Relaxed structures from a DFT study of an SnS-type monolayer of GeSe; at -1% biaxial strain

They can include metastable forms, forms that only their symmetry keeps from distorting, and reference structures, such as a clean host or a free molecule. Many lattices were held, and may come from another functional.

A free-standing sheet (2 Ge and 2 Se atoms), relaxed in r2SCAN+rVV10:
4
Lattice="4.5696 0 0 0 3.7346 0 0 0 17" pbc="T T F"
Se 0.208 0 7.212
Ge 2.493 1.867 7.347
Ge 0.208 0 9.653
Se 2.493 1.867 9.788

A free-standing sheet (2 Ge and 2 Se atoms), relaxed in r2SCAN+rVV10:
4
Lattice="4.5696 0 0 0 3.7346 0 0 0 17" pbc="T T F"
Ge 2.766 1.867 7.187
Se 4.503 0 7.303
Se 2.219 1.867 9.655
Ge 0.482 0 9.772

A free-standing sheet (2 Ge and 2 Se atoms), relaxed in r2SCAN+rVV10:
4
Lattice="4.5696 0 0 0 3.7346 0 0 0 17" pbc="T T F"
Ge 2.048 1.867 7.188
Se 0.266 0 7.294
Se 2.434 1.867 9.706
Ge 0.652 0 9.812

A free-standing sheet (2 Ge and 2 Se atoms), relaxed in r2SCAN+rVV10:
4
Lattice="4.5696 0 0 0 3.7346 0 0 0 17" pbc="T T F"
Se 0.208 3.631 7.228
Ge 2.493 1.971 7.334
Ge 0.208 0.104 9.666
Se 2.493 1.763 9.772

A free-standing sheet (2 Ge and 2 Se atoms), relaxed in r2SCAN+rVV10 while held at one point of the path of reversal:
4
Lattice="4.5696 0 0 0 3.7346 0 0 0 17" pbc="T T F"
Ge 2.043 1.867 7.162
Se 0.263 0.001 7.28
Se 2.437 1.868 9.679
Ge 0.657 3.734 9.797

A free-standing sheet (2 Ge and 2 Se atoms), relaxed in r2SCAN:
4
Lattice="4.7053 0 0 0 3.7154 0 0 0 17" pbc="T T F"
Se 0.214 0 7.215
Ge 2.567 1.858 7.358
Ge 0.214 0 9.642
Se 2.567 1.858 9.785

A free-standing sheet (2 Ge and 2 Se atoms), relaxed in r2SCAN:
4
Lattice="4.7053 0 0 0 3.7154 0 0 0 17" pbc="T T F"
Ge 2.875 1.858 7.171
Se 4.61 0 7.328
Se 2.258 1.858 9.63
Ge 0.523 3.715 9.787

A free-standing sheet (2 Ge and 2 Se atoms), relaxed in r2SCAN:
4
Lattice="4.7053 0 0 0 3.7154 0 0 0 17" pbc="T T F"
Ge 2.048 1.858 7.154
Se 0.279 0 7.328
Se 2.501 1.858 9.672
Ge 0.732 0 9.846

A free-standing sheet (2 Ge and 2 Se atoms), relaxed in r2SCAN:
4
Lattice="4.7053 0 0 0 3.7154 0 0 0 17" pbc="T T F"
Se 0.214 3.578 7.246
Ge 2.567 1.995 7.337
Ge 0.214 0.138 9.663
Se 2.567 1.72 9.754

A free-standing sheet (2 Ge and 2 Se atoms), relaxed in r2SCAN while held at one point of the path of reversal:
4
Lattice="4.7053 0 0 0 3.7154 0 0 0 17" pbc="T T F"
Ge 2.054 1.857 7.14
Se 0.283 3.714 7.301
Se 2.497 1.858 9.658
Ge 0.726 0.001 9.819

A free-standing sheet (2 Ge and 2 Se atoms), relaxed in PBEsol:
4
Lattice="4.0299 0 0 0 3.9039 0 0 0 17" pbc="T T F"
Se 0.077 0.001 7.189
Ge 2.305 1.95 7.353
Ge 0.289 0 9.688
Se 2.092 1.953 9.852

A free-standing sheet (2 Ge and 2 Se atoms), relaxed in PBEsol:
4
Lattice="4.0299 0 0 0 3.9039 0 0 0 17" pbc="T T F"
Se 0.183 0 7.158
Ge 2.198 1.952 7.349
Ge 0.183 0 9.651
Se 2.198 1.952 9.842

A free-standing sheet (2 Ge and 2 Se atoms), relaxed in PBEsol:
4
Lattice="4.0299 0 0 0 3.9039 0 0 0 17" pbc="T T F"
Se 0.183 3.836 7.161
Ge 2.198 2.02 7.344
Ge 0.183 0.068 9.656
Se 2.198 1.884 9.839

A free-standing sheet (2 Ge and 2 Se atoms), relaxed in PBEsol while held at one point of the path of reversal:
4
Lattice="4.0299 0 0 0 3.9039 0 0 0 17" pbc="T T F"
Se 0.183 3.838 7.183
Ge 2.197 2.018 7.364
Ge 0.184 0.066 9.677
Se 2.198 1.887 9.859

A free-standing sheet (2 Ge and 2 Se atoms), relaxed in LDA:
4
Lattice="3.9856 0 0 0 3.8735 0 0 0 17" pbc="T T F"
Se 0.081 0.001 7.197
Ge 2.275 1.935 7.356
Ge 0.281 0.001 9.686
Se 2.074 1.937 9.845

A free-standing sheet (2 Ge and 2 Se atoms), relaxed in LDA:
4
Lattice="3.9856 0 0 0 3.8735 0 0 0 17" pbc="T T F"
Se 0.181 0 7.167
Ge 2.174 1.937 7.349
Ge 0.181 0 9.651
Se 2.174 1.937 9.833

A free-standing sheet (2 Ge and 2 Se atoms), relaxed in LDA:
4
Lattice="3.9856 0 0 0 3.8735 0 0 0 17" pbc="T T F"
Se 0.181 3.807 7.171
Ge 2.174 2.004 7.344
Ge 0.181 0.067 9.656
Se 2.174 1.87 9.829

A free-standing sheet (2 Ge and 2 Se atoms), relaxed in LDA while held at one point of the path of reversal:
4
Lattice="3.9856 0 0 0 3.8735 0 0 0 17" pbc="T T F"
Se 0.181 3.808 7.192
Ge 2.173 2.003 7.365
Ge 0.182 0.064 9.677
Se 2.174 1.871 9.85
